Relaxed structures from a DFT study of the Si vacancy at the Si core of the basal 30° Shockley partial in SiC (P63mc)

They can include metastable forms and reference structures, such as a clean host or a free molecule. Learned potentials proposed many of the starting structures, and made any amorphous part.

The defect in the dipole's cell (C448Si447), relaxed in r2SCAN:
895
Lattice="19.1785 -20.1684 -0.681 18.2296 20.1684 0.7312 0 0 12.3107" pbc="T T T"
C 20.752 -0.309 0.037
Si 11.871 0.265 0.049
Si 17.156 0.311 0.039
Si 20.833 -2.198 0.15
C 15.403 -0.33 0.092
C 17.267 -17.956 0.187
Si 20.832 -17.334 0.193
C 20.886 -15.443 0.247
Si 19.108 -4.727 0.237
C 19.063 -2.831 0.168
C 24.438 -2.787 0.204
Si 15.495 -2.219 0.198
Si 26.205 -2.101 0.236
C 15.552 -15.433 0.276
Si 19.112 -14.809 0.256
C 19.14 -12.914 0.288
C 24.502 -12.927 0.317
Si 15.585 -12.287 0.318
Si 20.925 -12.29 0.292
C 15.592 -10.403 0.322
C 20.932 -10.399 0.306
Si 17.369 -9.772 0.303
Si 22.713 -9.763 0.33
C 17.361 -7.879 0.288
C 22.705 -7.861 0.328
Si 15.582 -7.261 0.3
Si 20.918 -7.243 0.293
C 15.562 -5.375 0.275
C 20.899 -5.35 0.255
Si 13.782 -4.756 0.313
Si 24.473 -4.685 0.295
C 13.744 -2.862 0.278
Si 10.249 -2.319 0.337
C 13.806 -12.901 0.354
C 10.257 -10.393 0.42
C 26.287 -10.401 0.392
Si 12.036 -9.775 0.37
C 12.032 -7.893 0.354
Si 10.252 -7.287 0.414
Si 26.283 -7.198 0.411
C 10.248 -5.415 0.42
C 26.278 -5.277 0.388
Si 28.069 -9.762 0.458
C 28.062 -7.846 0.487
Si 8.477 -4.787 0.494
C 8.485 -2.908 0.534
C 31.653 -5.334 0.604
Si 29.87 -4.669 0.561
C 29.892 -2.763 0.633
Si 4.994 -2.223 0.649
Si 8.666 0.247 0.592
C 3.215 -2.846 0.664
Si 31.722 -2.181 0.7
C 5.07 -0.329 0.748
C 31.856 -0.289 0.84
Si 3.321 0.311 0.776
Si 35.411 0.322 0.836
Si 30.127 0.382 0.904
C 3.423 2.201 0.872
Si 7.05 2.787 0.939
C 8.848 2.114 0.99
C 30.225 2.267 0.998
Si 33.739 2.848 0.953
C 7.09 4.685 0.998
Si 5.303 5.338 0.965
Si 7.112 7.862 1.045
Si 28.506 2.984 1.1
C 28.498 4.836 1.137
Si 10.7 5.298 1.125
Si 32.019 5.378 1.055
C 10.691 7.214 1.128
Si 26.718 5.415 1.223
C 26.71 7.293 1.222
Si 12.472 7.857 1.21
Si 28.489 7.901 1.161
C 12.461 9.759 1.221
Si 24.927 10.394 1.222
C 24.927 12.277 1.219
C 25.015 2.295 1.266
C 12.5 4.685 1.261
C 23.189 4.751 1.313
Si 16.082 5.349 1.33
Si 21.412 5.369 1.34
C 16.054 7.246 1.286
C 21.387 7.261 1.306
Si 17.831 7.875 1.305
Si 23.158 7.889 1.28
C 17.817 9.765 1.293
C 23.151 9.77 1.262
Si 14.245 10.395 1.264
Si 19.596 10.396 1.291
C 14.244 12.298 1.285
C 19.6 12.29 1.298
Si 12.461 12.936 1.253
Si 17.823 12.915 1.308
Si 23.156 12.905 1.267
C 17.845 14.805 1.339
C 23.17 14.789 1.299
Si 16.072 15.441 1.34
Si 21.406 15.429 1.335
Si 25.249 0.448 1.422
C 14.345 2.19 1.425
C 19.716 2.212 1.429
Si 12.528 2.786 1.356
Si 17.927 2.835 1.429
Si 23.235 2.867 1.362
C 17.872 4.724 1.359
C 16.121 17.336 1.401
Si 17.913 17.964 1.417
Si 19.827 0.318 1.547
C 17.993 19.859 1.494
C 18.074 -0.322 1.582
C 23.471 -0.28 1.579
Si 14.458 0.298 1.604
C 19.928 -17.96 1.718
Si 18.164 -17.329 1.734
C 16.398 -2.846 1.736
C 21.749 -2.812 1.711
Si 18.156 -2.21 1.693
Si 23.53 -2.172 1.718
C 12.667 -0.352 1.697
C 18.214 -15.439 1.788
Si 16.446 -14.805 1.816
Si 21.792 -14.816 1.796
C 16.471 -12.912 1.848
C 21.819 -12.917 1.829
Si 18.251 -12.29 1.832
C 18.259 -10.402 1.84
Si 20.038 -9.769 1.842
C 14.693 -7.881 1.847
C 20.029 -7.873 1.831
Si 18.247 -7.253 1.821
C 18.226 -5.364 1.786
C 23.582 -5.334 1.833
Si 16.442 -4.739 1.796
Si 21.788 -4.713 1.788
Si 12.83 -2.234 1.809
Si 12.923 -12.277 1.904
Si 23.606 -12.294 1.853
C 12.927 -10.399 1.901
C 23.61 -10.396 1.875
Si 14.701 -9.772 1.864
Si 25.393 -9.758 1.922
C 25.386 -7.844 1.933
Si 12.912 -7.267 1.882
Si 23.596 -7.23 1.872
C 12.894 -5.38 1.867
Si 11.113 -4.759 1.943
Si 27.155 -4.607 1.949
C 27.12 -2.612 1.905
Si 9.364 -9.779 1.968
C 9.361 -7.902 1.958
Si 7.587 -7.28 2.018
Si 28.951 -7.203 2.043
C 7.595 -5.403 2.043
C 11.068 -2.832 1.951
C 27.768 0.761 1.985
C 28.946 -5.284 2.064
Si 5.835 -4.753 2.103
Si 7.663 -2.26 2.116
Si 32.568 -4.711 2.163
C 5.873 -2.858 2.162
C 32.613 -2.816 2.229
Si 2.342 -2.21 2.215
Si 28.948 -2.057 2.151
C 7.825 -0.368 2.195
Si 34.416 -2.197 2.266
C 2.414 -0.315 2.292
Si 0.66 0.318 2.314
Si 6.023 0.286 2.277
C 34.503 -0.303 2.363
C 29.01 -0.126 2.398
Si 32.742 0.336 2.395
C 6.125 2.174 2.445
Si 4.342 2.819 2.429
C 32.844 2.223 2.487
Si 31.096 2.869 2.549
C 4.394 4.712 2.488
C 27.661 2.21 2.579
Si 9.783 2.727 2.621
C 9.793 4.646 2.628
C 31.128 4.754 2.6
Si 8.002 5.31 2.561
C 8.008 7.223 2.589
Si 29.37 5.412 2.673
C 29.377 7.29 2.692
Si 9.793 7.853 2.657
C 9.785 9.76 2.685
Si 11.564 10.402 2.75
Si 25.898 2.858 2.78
C 25.852 4.749 2.779
Si 13.399 5.33 2.802
Si 24.073 5.37 2.835
C 13.376 7.233 2.763
C 24.052 7.262 2.814
Si 15.155 7.868 2.812
Si 20.499 7.877 2.845
Si 25.821 7.894 2.768
C 15.141 9.763 2.808
C 20.486 9.765 2.828
C 25.816 9.77 2.752
Si 16.923 10.395 2.829
Si 22.262 10.397 2.806
C 11.557 12.316 2.777
C 16.925 12.293 2.842
C 22.265 12.286 2.808
Si 15.145 12.921 2.832
Si 20.492 12.912 2.837
C 11.61 2.136 2.898
C 22.371 2.214 2.918
C 15.195 4.713 2.869
C 20.537 4.728 2.89
Si 18.754 5.357 2.89
C 18.725 7.252 2.85
C 15.166 14.813 2.864
C 20.512 14.8 2.869
Si 18.743 15.435 2.887
C 18.788 17.329 2.945
C 17.045 2.204 2.978
Si 15.245 2.823 2.953
Si 20.591 2.839 2.952
C 15.411 -0.334 3.136
C 20.726 -0.315 3.101
Si 17.16 0.309 3.094
Si 22.486 0.322 3.06
C 19.055 -2.835 3.246
Si 20.821 -2.203 3.226
C 17.266 -17.956 3.263
Si 20.834 -17.334 3.269
C 20.887 -15.443 3.324
Si 19.113 -14.81 3.333
C 15.563 -5.376 3.349
C 20.895 -5.356 3.329
Si 19.105 -4.73 3.315
C 13.745 -2.867 3.334
C 24.423 -2.807 3.301
Si 15.495 -2.223 3.262
Si 11.795 0.255 3.297
C 15.552 -15.433 3.353
C 13.807 -12.904 3.431
C 19.141 -12.914 3.366
C 24.5 -12.924 3.394
Si 15.585 -12.288 3.395
Si 20.925 -12.291 3.369
C 15.592 -10.404 3.397
C 20.931 -10.4 3.383
Si 12.035 -9.778 3.446
Si 17.368 -9.773 3.379
Si 22.713 -9.765 3.407
C 12.031 -7.895 3.431
C 17.361 -7.88 3.364
C 22.704 -7.864 3.405
Si 15.582 -7.262 3.377
Si 20.917 -7.247 3.369
Si 13.783 -4.759 3.385
Si 24.471 -4.699 3.379
C 10.255 -10.396 3.497
C 26.287 -10.402 3.469
Si 28.069 -9.763 3.534
Si 10.251 -7.29 3.482
Si 26.281 -7.209 3.484
C 10.246 -5.418 3.49
C 26.272 -5.297 3.465
Si 26.168 -2.059 3.467
C 28.063 -7.848 3.563
Si 8.474 -4.793 3.583
Si 29.869 -4.661 3.624
C 8.473 -2.918 3.645
Si 10.229 -2.317 3.598
C 31.651 -5.33 3.678
C 3.216 -2.846 3.736
C 29.891 -2.743 3.679
Si 4.996 -2.223 3.718
Si 31.716 -2.17 3.766
C 5.079 -0.328 3.791
Si 3.325 0.311 3.833
Si 8.594 0.262 3.841
C 31.785 -0.28 3.897
Si 35.41 0.323 3.909
C 3.426 2.201 3.947
Si 30.002 0.381 3.966
Si 7.036 2.802 4.024
Si 33.737 2.847 4.029
Si 5.3 5.343 4.044
C 8.813 2.138 4.087
C 30.205 2.246 4.091
C 7.083 4.695 4.077
Si 32.018 5.375 4.133
Si 7.111 7.861 4.122
C 10.219 -0.507 4.16
Si 28.464 2.861 4.16
C 28.474 4.756 4.202
Si 10.702 5.298 4.199
C 10.691 7.214 4.203
Si 28.485 7.899 4.236
C 25.05 2.133 4.326
C 12.506 4.689 4.332
Si 26.714 5.39 4.298
C 26.711 7.276 4.297
Si 12.473 7.856 4.285
C 12.462 9.759 4.296
C 23.151 9.766 4.337
Si 14.244 10.396 4.341
Si 24.926 10.393 4.298
C 24.927 12.277 4.295
Si 12.46 12.938 4.33
Si 23.156 12.905 4.342
Si 12.541 2.796 4.428
Si 23.263 2.81 4.426
C 17.871 4.722 4.437
C 23.206 4.714 4.387
Si 16.081 5.347 4.407
Si 21.422 5.352 4.414
C 16.054 7.245 4.363
C 21.393 7.249 4.383
Si 17.83 7.874 4.382
Si 23.161 7.883 4.354
C 17.817 9.764 4.369
Si 19.596 10.395 4.368
C 14.243 12.299 4.361
C 19.599 12.29 4.375
Si 17.822 12.915 4.385
C 17.845 14.805 4.417
C 23.171 14.789 4.371
Si 16.072 15.441 4.416
Si 21.406 15.429 4.411
Si 25.155 0.147 4.487
C 14.362 2.191 4.497
C 19.715 2.209 4.506
Si 17.924 2.832 4.507
C 16.121 17.336 4.475
Si 17.913 17.964 4.493
C 23.355 -0.334 4.614
Si 19.813 0.314 4.621
C 17.993 19.859 4.571
C 18.053 -0.322 4.661
Si 14.542 0.297 4.666
C 19.93 -17.961 4.794
Si 18.164 -17.33 4.811
C 16.386 -2.843 4.815
C 21.713 -2.84 4.792
Si 18.147 -2.211 4.771
Si 23.474 -2.21 4.795
C 12.851 -0.367 4.753
C 18.215 -15.44 4.866
Si 16.445 -14.805 4.893
Si 21.789 -14.812 4.875
C 16.47 -12.912 4.926
C 21.817 -12.915 4.907
Si 18.251 -12.29 4.909
Si 23.606 -12.295 4.932
C 18.258 -10.402 4.918
Si 14.705 -9.779 4.941
Si 20.037 -9.77 4.919
C 14.704 -7.895 4.925
C 20.029 -7.873 4.909
Si 18.245 -7.254 4.899
C 12.927 -5.42 4.944
C 18.222 -5.365 4.864
C 23.575 -5.343 4.914
Si 16.437 -4.738 4.874
Si 21.775 -4.729 4.867
Si 12.875 -2.262 4.883
Si 12.921 -12.281 4.978
C 12.925 -10.401 4.977
C 23.609 -10.398 4.953
Si 9.364 -9.776 5.045
Si 25.392 -9.76 5
C 9.363 -7.895 5.036
C 25.385 -7.849 5.011
Si 12.929 -7.288 4.959
Si 23.594 -7.236 4.95
Si 11.153 -4.839 5.016
Si 27.181 -4.667 5.016
C 11.168 -3.009 5.02
C 27.196 -2.758 4.974
Si 7.586 -7.281 5.097
Si 28.964 -7.218 5.119
C 7.588 -5.408 5.123
C 28.971 -5.31 5.137
Si 5.826 -4.759 5.181
Si 32.569 -4.713 5.237
C 5.841 -2.872 5.242
Si 7.6 -2.253 5.198
Si 29.011 -2.139 5.244
C 32.615 -2.817 5.296
Si 2.348 -2.21 5.292
Si 34.416 -2.198 5.337
C 7.614 -0.359 5.295
C 2.432 -0.315 5.368
C 34.498 -0.303 5.425
Si 0.667 0.317 5.39
Si 5.927 0.302 5.368
Si 32.735 0.335 5.448
C 29.15 -0.261 5.518
C 6.1 2.187 5.525
Si 4.332 2.83 5.509
C 32.84 2.222 5.559
Si 31.089 2.864 5.624
C 4.388 4.72 5.566
Si 8.004 5.311 5.638
C 27.6 2.344 5.747
Si 9.802 2.74 5.689
C 9.799 4.653 5.704
C 31.125 4.75 5.674
Si 29.364 5.396 5.731
C 8.008 7.223 5.667
Si 9.793 7.851 5.734
C 25.822 4.756 5.849
C 13.375 7.231 5.841
C 29.374 7.279 5.756
Si 25.819 7.892 5.84
C 9.786 9.758 5.762
C 25.816 9.77 5.827
Si 11.568 10.397 5.827
C 10.246 -0.516 5.901
Si 25.845 2.87 5.858
C 15.194 4.712 5.95
Si 13.396 5.327 5.882
Si 24.059 5.377 5.91
C 18.726 7.251 5.926
C 24.046 7.267 5.89
Si 15.155 7.866 5.889
Si 20.499 7.876 5.919
C 15.141 9.761 5.885
C 20.487 9.764 5.903
Si 16.923 10.394 5.906
Si 22.263 10.396 5.881
C 11.566 12.306 5.855
C 16.926 12.292 5.919
C 22.266 12.287 5.884
Si 15.146 12.919 5.909
Si 20.493 12.913 5.914
C 15.167 14.812 5.94
C 20.513 14.8 5.946
C 11.641 2.154 5.958
C 22.379 2.21 5.997
Si 15.242 2.822 6.033
Si 20.595 2.838 6.026
C 20.539 4.726 5.966
Si 18.755 5.356 5.965
Si 18.744 15.436 5.964
C 18.791 17.331 6.021
C 25.957 -0.324 6.108
Si 22.469 0.318 6.131
C 17.043 2.204 6.06
C 15.402 -0.33 6.247
C 20.714 -0.319 6.179
Si 11.872 0.265 6.204
Si 17.155 0.31 6.192
Si 27.585 0.537 6.151
C 17.264 -17.957 6.339
Si 20.832 -17.334 6.348
C 19.048 -2.838 6.325
Si 20.811 -2.207 6.306
C 15.55 -15.434 6.429
C 20.886 -15.443 6.402
Si 19.112 -14.81 6.411
C 19.14 -12.914 6.443
Si 20.925 -12.291 6.447
C 17.361 -7.88 6.444
Si 20.916 -7.249 6.45
C 15.562 -5.376 6.43
C 20.892 -5.361 6.412
Si 19.102 -4.732 6.394
C 13.744 -2.863 6.433
C 24.426 -2.817 6.37
Si 15.494 -2.22 6.353
Si 26.212 -2.167 6.424
C 13.804 -12.904 6.507
C 24.502 -12.927 6.472
Si 15.583 -12.288 6.473
C 15.591 -10.404 6.477
C 20.931 -10.4 6.462
C 26.287 -10.403 6.547
Si 12.035 -9.778 6.524
Si 17.368 -9.773 6.458
Si 22.712 -9.766 6.486
C 12.031 -7.895 6.509
C 22.703 -7.866 6.485
Si 15.581 -7.262 6.455
C 26.275 -5.31 6.542
Si 13.782 -4.756 6.467
Si 24.467 -4.709 6.456
Si 10.25 -2.319 6.492
C 10.256 -10.399 6.572
Si 28.07 -9.766 6.612
C 28.066 -7.852 6.64
Si 10.251 -7.288 6.569
Si 26.281 -7.217 6.564
C 10.248 -5.415 6.575
Si 8.477 -4.787 6.649
Si 29.889 -4.695 6.709
C 8.486 -2.908 6.69
Si 8.667 0.247 6.747
C 31.667 -5.345 6.756
C 3.214 -2.846 6.82
C 29.934 -2.798 6.77
Si 4.994 -2.223 6.804
Si 31.744 -2.187 6.847
C 5.07 -0.329 6.903
Si 3.32 0.311 6.931
C 31.871 -0.294 6.985
Si 35.404 0.322 6.983
C 3.423 2.201 7.027
Si 30.136 0.345 7.059
C 8.848 2.114 7.146
Si 7.05 2.787 7.094
Si 33.734 2.845 7.104
Si 5.303 5.337 7.121
C 30.203 2.242 7.166
C 7.091 4.685 7.153
Si 32.015 5.375 7.209
Si 7.112 7.861 7.2
Si 28.481 2.963 7.268
C 28.49 4.818 7.293
Si 10.7 5.298 7.28
C 10.691 7.213 7.283
Si 28.486 7.894 7.309
C 12.501 4.684 7.416
Si 26.708 5.401 7.37
C 16.054 7.246 7.44
C 26.707 7.282 7.37
Si 12.473 7.855 7.364
Si 23.157 7.888 7.431
C 12.463 9.756 7.374
C 17.817 9.764 7.446
C 23.15 9.769 7.414
Si 14.247 10.392 7.419
Si 19.596 10.396 7.444
Si 24.926 10.393 7.374
C 14.249 12.293 7.439
C 24.927 12.276 7.373
Si 12.469 12.928 7.408
Si 23.156 12.905 7.421
C 25.005 2.237 7.452
Si 12.528 2.786 7.512
Si 23.233 2.854 7.518
C 17.872 4.724 7.513
C 23.187 4.742 7.469
Si 16.082 5.349 7.484
Si 21.411 5.365 7.494
C 21.387 7.258 7.461
Si 17.831 7.874 7.458
C 19.6 12.29 7.452
Si 17.823 12.915 7.462
C 17.845 14.805 7.494
C 23.17 14.789 7.453
Si 16.072 15.441 7.493
Si 21.405 15.429 7.49
Si 25.074 0.343 7.612
C 14.346 2.189 7.581
C 19.718 2.211 7.583
Si 17.928 2.835 7.583
C 16.119 17.337 7.551
Si 17.912 17.964 7.569
C 17.989 19.859 7.644
C 18.068 -0.323 7.74
C 23.347 -0.309 7.703
Si 19.817 0.317 7.702
Si 14.46 0.298 7.76
C 19.927 -17.96 7.871
Si 18.163 -17.33 7.887
C 18.214 -15.44 7.943
C 18.224 -5.366 7.944
Si 21.779 -4.724 7.945
C 16.394 -2.847 7.893
C 21.727 -2.829 7.866
Si 18.151 -2.212 7.851
Si 23.499 -2.192 7.868
C 12.668 -0.352 7.852
Si 16.445 -14.805 7.969
Si 21.792 -14.816 7.951
C 16.47 -12.913 8.003
C 21.818 -12.917 7.984
Si 18.251 -12.291 7.987
Si 23.606 -12.295 8.009
C 18.259 -10.403 7.996
C 23.609 -10.398 8.031
Si 14.702 -9.771 8.019
Si 20.037 -9.77 7.998
C 14.694 -7.88 8.003
C 20.029 -7.875 7.989
Si 12.912 -7.267 8.037
Si 18.246 -7.254 7.977
Si 23.595 -7.235 8.031
C 12.894 -5.38 8.022
C 23.577 -5.341 7.995
Si 16.441 -4.74 7.952
C 27.208 -2.736 8.018
Si 12.83 -2.235 7.965
Si 12.923 -12.274 8.057
C 12.927 -10.397 8.055
Si 9.364 -9.778 8.121
Si 25.392 -9.761 8.079
C 9.361 -7.902 8.112
C 25.386 -7.851 8.091
Si 11.113 -4.759 8.098
Si 27.189 -4.663 8.087
C 11.068 -2.832 8.106
Si 7.588 -7.28 8.172
Si 28.964 -7.223 8.198
C 7.595 -5.403 8.198
C 28.973 -5.318 8.219
Si 5.835 -4.753 8.258
Si 32.574 -4.718 8.319
C 5.873 -2.858 8.317
Si 7.663 -2.261 8.271
Si 29.049 -2.158 8.314
C 32.623 -2.821 8.386
Si 2.34 -2.21 8.369
Si 34.422 -2.199 8.421
C 7.824 -0.368 8.35
C 2.412 -0.315 8.446
Si 6.023 0.286 8.432
C 34.513 -0.304 8.516
Si 0.657 0.318 8.467
Si 32.755 0.333 8.55
Si 27.638 0.551 8.508
C 29.274 -0.29 8.61
C 6.124 2.174 8.6
C 32.844 2.221 8.64
Si 4.342 2.818 8.584
C 4.394 4.712 8.643
Si 31.093 2.865 8.704
Si 8.002 5.31 8.717
C 8.008 7.222 8.744
C 27.625 2.373 8.837
Si 9.783 2.727 8.777
C 9.793 4.646 8.783
C 31.126 4.753 8.753
Si 29.371 5.419 8.824
C 29.377 7.295 8.841
Si 9.793 7.851 8.812
C 9.786 9.757 8.841
C 25.831 4.789 8.934
C 13.376 7.232 8.918
Si 25.819 7.898 8.918
C 25.816 9.773 8.904
Si 11.568 10.395 8.905
C 11.567 12.303 8.932
Si 25.859 2.918 8.956
C 15.196 4.713 9.024
C 20.533 4.732 9.046
Si 13.399 5.33 8.957
Si 18.751 5.358 9.045
Si 24.058 5.393 8.989
C 18.723 7.253 9.005
C 24.044 7.277 8.968
Si 15.156 7.867 8.967
Si 20.496 7.881 8.998
C 15.143 9.76 8.964
C 20.486 9.767 8.982
Si 16.924 10.394 8.984
Si 22.262 10.398 8.959
C 16.928 12.291 8.997
C 22.265 12.287 8.962
Si 15.148 12.917 8.988
Si 20.492 12.912 8.992
C 15.171 14.81 9.019
C 20.511 14.8 9.024
Si 18.742 15.435 9.042
C 11.61 2.136 9.054
C 17.047 2.205 9.134
C 22.366 2.225 9.083
Si 15.246 2.823 9.108
Si 20.587 2.844 9.108
C 18.785 17.33 9.099
C 26.066 -0.248 9.157
Si 22.46 0.332 9.221
C 15.413 -0.334 9.294
C 20.713 -0.314 9.264
Si 17.162 0.31 9.254
C 17.268 -17.957 9.418
Si 20.833 -17.335 9.424
C 19.053 -2.835 9.404
C 24.45 -2.79 9.439
Si 15.495 -2.223 9.419
Si 20.818 -2.202 9.383
C 15.553 -15.433 9.507
C 20.887 -15.444 9.48
Si 19.112 -14.81 9.488
C 19.14 -12.914 9.521
Si 15.585 -12.287 9.549
Si 20.925 -12.291 9.525
C 20.931 -10.4 9.54
Si 17.369 -9.772 9.535
C 17.361 -7.879 9.521
Si 15.582 -7.261 9.533
Si 20.917 -7.246 9.528
C 15.563 -5.376 9.505
C 20.894 -5.356 9.49
Si 13.783 -4.758 9.541
Si 19.104 -4.73 9.472
Si 24.478 -4.692 9.529
C 13.745 -2.867 9.49
Si 26.237 -2.117 9.471
Si 11.796 0.255 9.453
C 13.807 -12.9 9.585
C 24.5 -12.924 9.55
C 15.592 -10.403 9.552
C 26.287 -10.402 9.626
Si 12.037 -9.774 9.601
Si 22.713 -9.765 9.564
C 12.033 -7.892 9.586
C 22.704 -7.864 9.564
Si 10.252 -7.289 9.637
Si 26.283 -7.211 9.64
C 10.246 -5.417 9.645
C 26.28 -5.3 9.616
C 10.257 -10.389 9.651
Si 28.07 -9.765 9.691
C 28.065 -7.852 9.719
Si 8.474 -4.792 9.738
C 31.665 -5.345 9.836
Si 29.887 -4.693 9.794
C 8.473 -2.918 9.8
Si 10.229 -2.317 9.753
C 3.214 -2.846 9.891
C 29.928 -2.795 9.864
Si 4.995 -2.223 9.873
Si 31.739 -2.18 9.934
C 5.078 -0.328 9.946
Si 3.323 0.31 9.988
Si 8.594 0.262 9.996
C 31.854 -0.287 10.084
Si 35.414 0.321 10.067
C 3.425 2.2 10.102
Si 30.098 0.364 10.16
C 8.813 2.138 10.242
C 30.21 2.25 10.248
Si 7.036 2.802 10.179
Si 33.74 2.847 10.182
C 7.083 4.695 10.232
Si 5.3 5.342 10.199
C 10.219 -0.507 10.315
Si 32.02 5.38 10.285
Si 7.111 7.861 10.279
Si 28.482 2.938 10.356
C 28.491 4.811 10.375
Si 10.702 5.298 10.355
C 10.691 7.214 10.36
C 26.712 7.299 10.449
Si 12.474 7.854 10.442
Si 28.489 7.908 10.39
C 25.01 2.269 10.525
C 12.506 4.689 10.487
C 23.187 4.753 10.546
Si 26.719 5.423 10.451
C 16.053 7.245 10.519
C 21.386 7.263 10.539
Si 17.83 7.875 10.537
Si 23.155 7.894 10.51
C 12.463 9.756 10.453
C 17.817 9.764 10.525
C 23.15 9.774 10.492
Si 14.247 10.392 10.497
Si 19.596 10.397 10.523
Si 24.927 10.396 10.452
C 14.249 12.294 10.517
C 19.6 12.291 10.531
C 24.928 12.278 10.45
Si 12.468 12.927 10.486
Si 17.823 12.915 10.542
Si 23.156 12.905 10.497
C 23.17 14.79 10.527
Si 12.541 2.796 10.583
Si 23.235 2.867 10.595
C 17.87 4.723 10.593
Si 16.08 5.348 10.563
Si 21.409 5.371 10.571
C 17.845 14.805 10.573
Si 16.073 15.44 10.574
Si 21.405 15.429 10.566
C 16.121 17.336 10.635
Si 25.142 0.383 10.658
C 14.363 2.191 10.653
C 19.715 2.213 10.665
Si 17.924 2.833 10.664
Si 17.913 17.963 10.65
C 17.995 19.858 10.728
C 18.06 -0.32 10.824
C 23.394 -0.287 10.763
Si 14.543 0.297 10.823
Si 19.821 0.32 10.787
C 21.74 -2.819 10.939
Si 18.151 -2.209 10.93
Si 23.513 -2.173 10.937
C 12.851 -0.366 10.909
C 19.931 -17.961 10.95
Si 18.165 -17.33 10.967
C 18.215 -15.44 11.021
Si 16.446 -14.805 11.048
Si 21.789 -14.812 11.03
C 18.223 -5.363 11.022
Si 16.437 -4.737 11.031
Si 21.785 -4.715 11.02
C 16.388 -2.842 10.972
Si 12.875 -2.261 11.039
C 16.47 -12.911 11.081
C 21.817 -12.914 11.062
Si 12.926 -12.272 11.135
Si 18.251 -12.29 11.065
Si 23.606 -12.294 11.088
C 12.929 -10.395 11.133
C 18.259 -10.402 11.073
C 23.61 -10.396 11.109
Si 14.707 -9.776 11.097
Si 20.038 -9.768 11.076
C 14.705 -7.893 11.08
C 20.029 -7.872 11.067
Si 12.929 -7.286 11.115
Si 18.245 -7.252 11.055
Si 23.597 -7.228 11.106
C 12.927 -5.419 11.1
C 23.582 -5.332 11.067
C 27.192 -2.72 11.093
Si 9.366 -9.773 11.201
Si 25.394 -9.756 11.157
C 9.364 -7.892 11.192
C 25.388 -7.841 11.17
Si 11.153 -4.838 11.172
Si 27.184 -4.646 11.162
C 11.168 -3.009 11.176
Si 7.586 -7.281 11.252
Si 28.961 -7.216 11.277
C 7.587 -5.408 11.278
C 28.966 -5.311 11.299
Si 5.825 -4.758 11.337
Si 32.57 -4.716 11.399
C 5.84 -2.872 11.397
Si 7.6 -2.253 11.353
Si 2.349 -2.21 11.448
Si 29.011 -2.123 11.39
C 32.617 -2.82 11.468
Si 34.419 -2.199 11.502
C 7.613 -0.359 11.45
C 2.432 -0.315 11.524
Si 0.668 0.316 11.547
Si 5.926 0.302 11.523
C 34.515 -0.304 11.595
Si 32.762 0.335 11.623
C 29.156 -0.233 11.675
C 6.1 2.187 11.68
C 32.852 2.224 11.717
Si 4.332 2.83 11.664
C 4.388 4.72 11.721
Si 9.801 2.74 11.844
Si 31.108 2.876 11.774
C 31.132 4.761 11.828
Si 8.004 5.311 11.794
C 8.009 7.223 11.822
C 27.603 2.398 11.901
C 9.799 4.653 11.86
Si 29.377 5.428 11.894
C 29.379 7.302 11.918
Si 9.793 7.851 11.89
C 9.786 9.759 11.919
Si 25.856 2.957 12.018
C 25.83 4.816 12.008
Si 13.396 5.327 12.038
C 13.375 7.231 11.998
C 24.043 7.284 12.046
Si 15.155 7.867 12.046
Si 25.82 7.902 11.998
C 15.141 9.761 12.042
C 25.817 9.776 11.984
Si 11.567 10.397 11.983
Si 22.263 10.398 12.039
C 11.564 12.306 12.01
C 22.266 12.288 12.041
C 10.245 -0.515 12.056
C 11.641 2.155 12.113
C 15.194 4.713 12.106
C 20.536 4.732 12.124
Si 18.752 5.358 12.123
Si 24.056 5.402 12.067
C 18.724 7.253 12.083
Si 20.497 7.882 12.077
C 20.486 9.768 12.06
Si 16.923 10.394 12.062
C 16.926 12.292 12.076
Si 15.146 12.919 12.066
Si 20.493 12.913 12.07
C 15.168 14.811 12.098
C 20.513 14.801 12.102
Si 18.744 15.436 12.121
C 26.016 -0.253 12.196
C 17.042 2.205 12.216
C 22.376 2.229 12.159
Si 15.241 2.823 12.189
Si 20.591 2.843 12.186
C 18.791 17.331 12.178
Si 22.518 0.341 12.299
Si 27.629 0.613 12.356
